Relaxed surfaces of CuSiO3 (Pmma)

Miller indices refer to the conventional cell with roughly a = 8.8 Å, b = 2.8 Å, c = 4.6 Å. A slab's termination, or an adsorbate's site, needn't be the most stable one. Unless it was free, the lattice is the bulk crystal's, which may come from another functional.

A (001) slab (12 Cu, 36 O and 12 Si atoms), relaxed in r2SCAN:
60
Lattice="5.6783 0 0 0 8.7892 0 0 0 28.9285" pbc="T T F"
O 0 6.592 7.092
O 2.839 6.592 7.092
Si 1.42 6.592 7.923
Si 4.259 6.592 7.923
O 1.42 5.248 8.843
O 4.259 5.248 8.843
O 1.42 7.936 8.843
O 4.259 7.936 8.843
Cu 0 4.423 9.805
Cu 2.839 4.423 9.805
Cu 0 8.761 9.805
Cu 2.839 8.761 9.805
O 1.42 0.853 10.743
O 4.259 0.853 10.743
O 1.42 3.542 10.743
O 4.259 3.542 10.743
Si 1.42 2.197 11.646
Si 4.259 2.197 11.646
O 0 6.592 11.743
O 2.839 6.592 11.743
O 0 2.197 12.511
O 2.839 2.197 12.511
Si 1.42 6.592 12.607
Si 4.259 6.592 12.607
O 1.42 5.246 13.507
O 4.259 5.246 13.507
O 1.42 7.938 13.507
O 4.259 7.938 13.507
Cu 0 0 14.464
Cu 2.839 0 14.464
Cu 0 4.395 14.464
Cu 2.839 4.395 14.464
O 1.42 0.851 15.422
O 4.259 0.851 15.422
O 1.42 3.543 15.422
O 4.259 3.543 15.422
Si 1.42 2.197 16.322
Si 4.259 2.197 16.322
O 0 6.592 16.418
O 2.839 6.592 16.418
O 0 2.197 17.185
O 2.839 2.197 17.185
Si 1.42 6.592 17.283
Si 4.259 6.592 17.283
O 1.42 5.248 18.186
O 4.259 5.248 18.186
O 1.42 7.936 18.186
O 4.259 7.936 18.186
Cu 0 0.029 19.123
Cu 2.839 0.029 19.123
Cu 0 4.366 19.123
Cu 2.839 4.366 19.123
O 1.42 0.853 20.086
O 4.259 0.853 20.086
O 1.42 3.542 20.086
O 4.259 3.542 20.086
Si 1.42 2.197 21.006
Si 4.259 2.197 21.006
O 0 2.197 21.836
O 2.839 2.197 21.836
